Relaxed surfaces of Ag8K8HfSn7Mg8O32 (P1)

Miller indices refer to the conventional cell with roughly a = 12.3 Å, b = 6.3 Å, c = 10.9 Å, alpha = 90.0°, beta = 89.7°, gamma = 90.0°. A slab's termination, or an adsorbate's site, needn't be the most stable one. Unless it was free, the lattice is the bulk crystal's, which may come from another functional.

A (102) slab (24 Ag, 3 Hf, 24 K, 24 Mg, 96 O and 21 Sn atoms), relaxed in r2SCAN+rVV10 with the first 64 atoms held:
192
Lattice="6.3157 0 0 -0.0117 26.8724 0 0 0 29.773" pbc="T T F"
O 2.38 7.947 12.775
O 5.476 7.946 12.79
O 2.375 21.376 12.779
O 5.471 21.374 12.792
Mg 0.817 9.226 13.201
Sn 3.882 9.258 13.206
Mg 0.811 22.658 13.202
Sn 3.877 22.687 13.209
O 2.304 1.458 13.642
Ag 2.372 6.064 13.628
O 2.401 10.622 13.566
O 5.455 10.62 13.612
K 0.787 12.689 13.598
Ag 2.353 19.482 13.617
Ag 5.509 19.455 13.641
O 2.395 24.053 13.566
O 5.45 24.052 13.611
K 0.781 26.128 13.604
O 5.574 1.465 13.712
Ag 5.487 6.039 13.657
K 3.941 12.822 13.662
O 2.297 14.889 13.652
O 5.561 14.884 13.696
K 3.936 26.256 13.655
Hf 0.68 2.856 14.037
Mg 3.939 2.854 14.067
Sn 0.725 16.252 14.054
Mg 3.973 16.282 14.062
O 5.506 4.147 14.487
O 2.342 4.163 14.488
O 2.318 17.564 14.471
O 5.537 17.562 14.477
O 0.747 9.04 15.274
O 3.968 9.037 15.288
O 0.742 22.479 15.276
O 3.963 22.471 15.29
Mg 2.311 10.319 15.7
Sn 5.56 10.35 15.705
Mg 2.305 23.758 15.698
Sn 5.554 23.789 15.704
K 2.345 0.356 16.092
O 0.837 2.554 16.127
Ag 0.774 7.147 16.114
O 0.725 11.716 16.064
O 3.985 11.713 16.11
K 2.34 13.782 16.102
Ag 0.772 20.581 16.097
Ag 3.929 20.552 16.144
O 0.717 25.156 16.063
O 3.978 25.152 16.107
K 5.499 0.48 16.165
O 3.887 2.551 16.197
Ag 3.932 7.122 16.153
K 5.501 13.913 16.156
O 0.825 15.988 16.15
O 3.891 15.982 16.186
Mg 5.468 17.38 16.538
Sn 2.409 3.923 16.553
Mg 5.464 3.95 16.568
Sn 2.406 17.344 16.554
O 0.813 18.665 16.939
O 0.808 5.226 16.966
O 3.909 5.232 16.998
O 3.91 18.658 16.985
O 2.361 5.702 7.896
O 5.465 5.78 7.877
O 2.35 19.157 7.88
O 5.452 19.231 7.867
K 3.924 10.585 8.109
K 3.914 24.013 8.107
K 0.801 10.373 8.233
K 0.787 23.818 8.196
Mg 0.792 6.849 8.377
Sn 3.891 6.908 8.362
Mg 0.78 20.295 8.371
Sn 3.881 20.359 8.355
O 2.419 8.322 8.495
O 2.41 21.774 8.492
O 5.44 8.377 8.609
O 2.31 12.758 8.63
O 5.431 21.826 8.608
O 2.297 26.163 8.615
Ag 5.51 3.853 8.715
Ag 5.46 17.313 8.724
O 5.535 26.064 8.708
Ag 2.355 3.839 8.752
O 5.56 12.633 8.772
Ag 2.365 17.308 8.765
Sn 0.752 0.453 9.13
Hf 0.729 13.9 9.146
Mg 3.959 0.47 9.163
Mg 3.941 13.934 9.188
O 5.564 1.833 9.35
O 5.53 15.313 9.358
O 2.33 1.864 9.453
O 2.343 15.352 9.488
O 0.754 6.859 10.382
O 3.958 6.85 10.412
O 0.745 20.297 10.376
O 3.948 20.298 10.404
Mg 2.316 8.152 10.716
Sn 5.559 8.193 10.707
Mg 2.307 21.592 10.716
Sn 5.552 21.632 10.706
O 0.739 9.535 11.025
K 2.368 11.518 11.015
O 0.735 22.969 11.029
K 2.354 24.955 11.02
O 3.976 9.516 11.099
O 0.812 13.746 11.142
O 3.973 22.957 11.104
K 5.494 25.069 11.128
O 0.824 0.329 11.193
O 3.908 0.331 11.21
Ag 0.774 4.947 11.163
Ag 3.944 4.918 11.22
K 5.478 11.627 11.153
O 3.888 13.783 11.235
Ag 0.761 18.383 11.163
Ag 3.938 18.375 11.23
Mg 5.485 1.722 11.531
Mg 5.465 15.187 11.546
Sn 2.417 1.695 11.563
Sn 2.42 15.17 11.56
O 0.817 3.001 11.93
O 3.932 2.994 11.977
O 0.805 16.432 11.957
O 3.926 16.458 12
O 2.366 10.166 17.785
O 5.477 10.157 17.798
O 2.358 23.611 17.782
O 5.471 23.604 17.797
Mg 0.807 11.441 18.203
Sn 3.88 11.459 18.199
Mg 0.801 24.885 18.199
Sn 3.873 24.903 18.195
Ag 2.346 8.244 18.541
O 2.392 12.83 18.54
Ag 2.36 21.694 18.545
O 2.386 26.274 18.537
K 0.793 1.535 18.623
Ag 5.52 8.216 18.59
O 5.467 12.833 18.563
K 0.788 14.96 18.623
O 2.304 17.082 18.649
Ag 5.487 21.669 18.596
O 5.458 26.277 18.564
K 3.928 1.649 18.742
O 5.548 3.635 18.736
O 2.309 3.651 18.661
K 3.926 15.078 18.734
O 5.549 17.077 18.747
Mg 3.94 18.461 19.046
Sn 0.729 4.975 19.055
Mg 3.973 5.016 19.051
Hf 0.685 18.423 19.054
O 2.33 6.315 19.354
O 5.537 6.309 19.385
O 2.35 19.78 19.362
O 5.506 19.762 19.382
O 3.968 11.296 20.303
O 3.96 24.735 20.301
O 0.73 11.332 20.4
O 0.722 24.771 20.395
Mg 2.335 12.693 20.588
Sn 5.544 12.712 20.624
Mg 2.328 26.131 20.585
Sn 5.537 26.151 20.623
O 0.754 0.541 21.044
Ag 0.781 9.313 21.041
Ag 3.939 9.321 21.008
O 0.748 13.978 21.043
Ag 0.769 22.751 21.033
Ag 3.928 22.765 21.024
O 3.99 0.438 21.141
O 3.986 13.874 21.14
O 0.849 18.227 21.139
O 0.85 4.789 21.156
O 3.869 4.844 21.27
O 3.865 18.29 21.269
Sn 2.397 6.259 21.403
Mg 5.499 6.317 21.389
Sn 2.395 19.71 21.402
Mg 5.473 19.77 21.394
K 2.369 2.594 21.645
K 5.496 2.789 21.559
K 2.365 16.043 21.614
K 5.49 16.225 21.591
O 0.824 7.389 21.886
O 3.929 7.462 21.871
O 0.809 20.825 21.877
O 3.916 20.911 21.908

A (102) slab (24 Ag, 3 Hf, 24 K, 24 Mg, 96 O and 21 Sn atoms), relaxed in r2SCAN+rVV10 with the first 64 atoms held:
192
Lattice="6.3157 0 0 -0.0117 26.8724 0 0 0 29.7595" pbc="T T F"
O 0.747 9.04 12.775
O 3.968 9.037 12.789
O 0.742 22.479 12.777
O 3.963 22.471 12.791
Mg 2.311 10.319 13.201
Sn 5.56 10.35 13.206
Mg 2.305 23.758 13.199
Sn 5.554 23.789 13.205
K 2.345 0.356 13.593
O 0.837 2.554 13.628
Ag 0.774 7.147 13.615
O 0.725 11.716 13.565
O 3.985 11.713 13.611
K 2.34 13.782 13.603
Ag 0.772 20.581 13.598
Ag 3.929 20.552 13.645
O 0.717 25.156 13.563
O 3.978 25.152 13.608
K 5.499 0.48 13.666
O 3.887 2.551 13.698
Ag 3.932 7.122 13.654
K 5.501 13.913 13.657
O 0.825 15.988 13.651
O 3.891 15.982 13.687
Mg 5.468 17.38 14.039
Sn 2.409 3.923 14.054
Mg 5.464 3.95 14.069
Sn 2.406 17.344 14.055
O 0.813 18.665 14.44
O 0.808 5.226 14.467
O 3.909 5.232 14.499
O 3.91 18.658 14.486
O 2.376 10.135 15.275
O 5.472 10.133 15.288
O 2.37 23.579 15.271
O 5.465 23.578 15.286
Mg 0.812 11.417 15.698
Sn 3.878 11.446 15.705
Mg 0.806 24.858 15.697
Sn 3.871 24.89 15.702
K 0.788 1.448 16.094
O 2.298 3.649 16.148
Ag 2.354 8.241 16.113
Ag 5.51 8.214 16.137
O 2.396 12.813 16.062
O 5.451 12.811 16.107
K 0.782 14.887 16.1
O 2.293 17.09 16.138
Ag 2.362 21.695 16.124
O 2.39 26.254 16.062
O 5.445 26.251 16.108
K 3.942 1.581 16.158
O 5.562 3.643 16.192
K 3.937 15.015 16.151
O 5.563 17.096 16.208
Ag 5.477 21.67 16.153
Sn 0.726 5.012 16.55
Hf 0.669 18.488 16.533
Mg 3.974 5.041 16.558
Mg 3.929 18.486 16.563
O 2.319 6.323 16.967
O 5.538 6.321 16.973
O 2.331 19.794 16.985
O 5.495 19.778 16.983
O 0.772 6.801 7.896
O 3.984 6.871 7.885
O 0.766 20.235 7.892
O 3.977 20.308 7.88
K 5.527 11.67 8.109
K 5.525 25.096 8.115
K 2.337 11.475 8.197
K 2.334 24.905 8.2
Mg 2.341 7.946 8.376
Sn 5.556 8.006 8.36
Mg 2.335 21.379 8.377
Sn 5.551 21.438 8.362
O 0.712 9.422 8.489
O 0.707 22.853 8.492
O 0.84 0.372 8.632
O 4.007 9.475 8.603
O 0.831 13.824 8.616
O 4.002 22.907 8.607
O 3.925 0.283 8.697
Ag 0.787 4.936 8.747
Ag 3.946 4.944 8.726
O 3.91 13.721 8.713
Ag 3.938 18.384 8.723
Ag 0.78 18.375 8.754
Sn 2.401 1.537 9.138
Sn 2.389 14.984 9.133
Mg 5.504 1.558 9.158
Mg 5.497 15.005 9.171
O 3.901 2.926 9.368
O 0.823 2.955 9.418
O 3.891 16.364 9.36
O 0.813 16.4 9.454
O 2.376 7.961 10.378
O 5.49 7.958 10.408
O 2.371 21.389 10.381
O 5.484 21.386 10.41
Mg 0.815 9.254 10.713
Sn 3.886 9.295 10.704
Mg 0.809 22.687 10.714
Sn 3.881 22.724 10.707
O 2.388 10.632 11.024
K 0.771 12.618 11.018
O 2.383 24.064 11.024
K 0.768 26.058 11.029
O 5.465 10.62 11.099
K 3.948 12.735 11.131
O 5.46 24.052 11.098
K 3.943 26.167 11.124
O 2.32 1.43 11.19
O 5.57 1.447 11.226
Ag 5.483 6.036 11.231
Ag 2.38 6.06 11.181
O 2.311 14.86 11.194
O 5.556 14.864 11.218
Ag 2.361 19.479 11.171
Ag 5.502 19.454 11.216
Hf 0.686 2.847 11.538
Mg 3.938 2.821 11.562
Sn 0.727 16.237 11.559
Mg 3.967 16.253 11.552
O 2.348 4.135 11.978
O 5.497 4.114 11.978
O 2.324 17.535 11.958
O 5.525 17.529 11.963
O 0.755 11.273 17.782
O 3.961 11.256 17.799
O 0.749 24.7 17.78
O 3.953 24.692 17.794
Mg 2.314 12.545 18.201
Sn 5.554 12.567 18.193
Mg 2.307 25.976 18.201
Sn 5.55 25.994 18.196
O 0.733 0.491 18.537
Ag 0.772 9.356 18.538
O 0.726 13.936 18.536
Ag 0.767 22.778 18.539
O 3.975 0.495 18.562
K 2.337 2.621 18.628
Ag 3.916 9.306 18.573
O 3.966 13.938 18.559
K 2.329 16.077 18.619
O 0.813 18.188 18.634
Ag 3.912 22.756 18.598
K 5.518 2.734 18.74
O 0.818 4.75 18.659
O 3.905 4.715 18.706
K 5.503 16.186 18.748
O 3.886 18.175 18.738
Mg 5.461 6.086 19.043
Sn 2.412 6.046 19.055
Sn 2.392 19.52 19.055
Mg 5.451 19.555 19.057
O 0.782 7.421 19.336
O 3.906 7.399 19.365
O 0.779 20.846 19.354
O 3.899 20.852 19.402
O 5.468 12.409 20.297
O 5.462 25.824 20.299
O 2.392 12.431 20.398
O 2.384 25.86 20.392
Mg 0.79 0.351 20.586
Sn 3.896 0.37 20.622
Mg 0.783 13.797 20.583
Sn 3.887 13.819 20.62
O 2.375 1.631 21.041
Ag 5.468 10.441 20.992
O 2.365 15.08 21.038
Ag 2.332 23.845 21.039
Ag 5.494 23.852 21.008
O 5.456 1.527 21.137
O 2.287 5.882 21.128
Ag 2.378 10.412 21.053
O 5.445 14.977 21.139
O 2.265 19.326 21.156
O 5.579 5.941 21.264
Hf 0.708 7.423 21.335
O 5.561 19.376 21.273
Mg 3.933 7.393 21.377
Sn 0.717 20.793 21.405
Mg 3.932 20.855 21.399
K 0.757 3.72 21.609
K 3.947 3.882 21.582
K 0.748 17.136 21.636
K 3.934 17.328 21.565
O 5.489 8.577 21.814
O 2.326 8.49 21.873
O 2.288 21.924 21.891
O 5.504 21.996 21.881

A (100) slab (8 Ag, 1 Hf, 8 K, 8 Mg, 32 O and 7 Sn atoms), relaxed in r2SCAN+rVV10 with the first 24 atoms held:
64
Lattice="6.3157 0 0 -0.0097 10.9125 0 0 0 27.7763" pbc="T T F"
O 0.763 1.401 11.8
O 3.984 1.411 11.813
O 2.391 4.127 11.797
O 5.487 4.141 11.803
O 0.758 6.854 11.802
O 3.979 6.866 11.81
O 2.387 9.584 11.805
O 5.483 9.595 11.812
Ag 0.794 1.39 13.868
Ag 3.95 1.42 13.913
Ag 2.383 4.15 13.864
Ag 5.498 4.167 13.899
Ag 0.784 6.862 13.872
Ag 3.943 6.887 13.911
Ag 2.364 9.589 13.876
Ag 5.521 9.6 13.91
O 0.834 1.389 15.961
O 3.931 1.428 15.986
O 2.352 4.173 15.95
O 5.516 4.165 15.965
O 0.819 6.869 15.973
O 3.92 6.9 15.981
O 2.33 9.599 15.976
O 5.549 9.604 15.979
K 0.606 1.253 7.987
K 2.549 3.985 7.984
K 0.601 6.716 7.985
K 2.549 9.442 7.988
O 2.382 0.441 9.648
O 0.775 3.169 9.642
O 2.376 5.9 9.643
O 0.772 8.628 9.647
O 5.471 0.502 9.732
O 3.999 3.23 9.728
O 5.467 5.962 9.728
O 3.995 8.688 9.734
Sn 5.569 2.33 10.749
Sn 3.899 5.058 10.746
Mg 2.342 2.287 10.804
Mg 0.812 5.016 10.802
Mg 2.337 7.744 10.807
Sn 5.565 7.786 10.752
Mg 0.807 10.472 10.806
Sn 3.895 10.514 10.754
Sn 2.424 0.494 17.034
Mg 5.504 0.518 16.966
Hf 0.704 3.222 17.009
Mg 3.943 3.278 16.973
Sn 2.413 5.96 17.024
Mg 5.49 6.001 16.972
Sn 0.741 8.681 17.033
Mg 3.97 8.723 16.98
O 2.324 2.318 18.032
O 0.845 5.038 18.041
O 5.546 2.424 18.144
O 3.928 5.123 18.139
O 2.308 7.784 18.051
O 5.536 7.84 18.143
O 0.838 10.512 18.052
O 3.94 10.564 18.137
K 3.76 1.576 19.795
K 5.694 4.358 19.81
K 3.744 7.041 19.798
K 5.71 9.753 19.801

A (101) slab (16 Ag, 2 Hf, 16 K, 16 Mg, 64 O and 14 Sn atoms), relaxed in r2SCAN+rVV10 with the first 60 atoms held:
128
Lattice="6.3157 0 0 -0.0107 16.4104 0 0 0 31.9401" pbc="T T F"
Mg 0.823 0.036 12.549
Sn 3.889 0.066 12.546
O 2.407 1.476 12.471
O 5.462 1.488 12.514
O 2.376 15.096 12.536
O 5.472 15.099 12.548
O 0.837 7.373 13.274
O 3.887 7.392 13.342
Sn 2.409 8.807 13.263
Mg 5.464 8.838 13.269
O 0.808 10.175 13.26
O 3.909 10.19 13.289
K 2.345 5.27 13.91
K 5.499 5.41 13.942
Ag 2.354 13.547 13.91
Ag 5.51 13.529 13.942
O 0.729 3.287 14.513
O 0.753 0.497 14.578
O 3.975 0.494 14.595
Mg 2.317 1.844 14.591
Sn 5.565 1.875 14.587
O 3.99 3.296 14.556
O 2.298 9.184 15.341
Sn 0.726 10.604 15.309
Mg 3.974 10.635 15.308
O 2.319 11.98 15.308
O 5.538 11.981 15.314
O 5.562 9.192 15.385
Ag 0.773 15.35 15.938
K 0.788 7.071 15.959
K 3.942 7.217 15.981
Ag 3.93 15.336 15.992
O 2.381 2.304 16.619
O 5.477 2.308 16.634
Mg 0.818 3.652 16.636
Sn 3.883 3.684 16.631
O 2.402 5.093 16.558
O 5.456 5.105 16.604
Mg 5.469 12.434 17.333
O 0.813 13.781 17.324
O 0.826 10.99 17.387
O 3.892 10.995 17.423
Sn 2.407 12.405 17.359
O 3.911 13.788 17.369
Ag 2.373 0.769 18.005
Ag 5.488 0.754 18.041
K 2.341 8.874 18.012
K 5.502 9.016 18.024
O 0.726 6.895 18.606
O 0.748 4.105 18.667
O 3.969 4.106 18.681
Mg 2.312 5.454 18.683
Sn 5.561 5.485 18.679
O 3.986 6.906 18.65
O 2.294 12.797 19.42
Hf 0.67 14.249 19.371
Mg 3.93 14.256 19.4
O 2.332 15.631 19.403
O 5.496 15.615 19.407
O 5.564 12.825 19.485
K 0.834 15.683 7.391
O 2.364 14.085 8.378
O 5.455 14.185 8.443
Ag 3.847 8.44 8.467
O 2.374 11.445 8.5
O 5.446 11.518 8.47
Sn 3.889 12.787 8.625
Mg 0.784 12.674 8.708
O 3.911 6.418 9.12
O 0.829 3.752 9.198
O 0.837 6.471 9.173
O 3.904 3.746 9.271
Sn 2.367 5.075 9.323
Mg 5.514 5.103 9.323
K 5.503 1.716 9.535
K 2.382 1.565 9.623
Ag 5.496 10.051 9.936
Ag 2.302 10.048 9.977
O 0.733 16.09 10.318
Mg 2.31 14.679 10.498
Sn 5.543 14.725 10.478
O 3.978 16.108 10.47
O 0.735 13.337 10.599
O 3.949 13.338 10.598
Hf 0.683 7.025 11.142
O 2.347 8.401 11.226
O 5.504 8.403 11.199
O 2.327 5.572 11.327
O 5.559 5.607 11.347
Mg 3.944 6.981 11.263
K 0.785 3.401 11.866
K 3.953 3.534 11.908
Ag 0.756 11.792 11.953
Ag 3.929 11.784 11.993
Ag 0.77 2.51 19.962
Ag 3.917 2.501 20.002
K 0.787 10.752 20.031
K 3.935 10.887 20.081
O 2.386 8.698 20.59
O 5.479 8.712 20.606
O 2.369 5.901 20.733
O 5.48 5.914 20.721
Mg 0.813 7.308 20.689
Sn 3.878 7.289 20.75
O 0.789 0.949 21.349
O 3.9 0.964 21.364
O 0.82 14.59 21.454
Sn 2.382 15.983 21.468
Mg 5.454 16.028 21.46
O 3.885 14.612 21.632
Ag 2.367 4.259 22.009
Ag 5.44 4.26 21.979
K 5.53 12.724 22.349
K 2.331 12.563 22.378
Mg 2.351 9.165 22.604
Sn 5.509 9.196 22.621
O 3.983 7.796 22.746
O 0.727 10.53 22.652
O 0.744 7.862 22.825
O 3.978 10.527 22.756
Mg 3.943 1.628 23.248
Sn 0.734 1.513 23.321
O 5.536 2.856 23.449
O 2.3 0.117 23.506
O 2.288 2.787 23.471
Ag 0.713 5.841 23.482
O 5.526 0.214 23.576
K 3.976 15.023 24.556
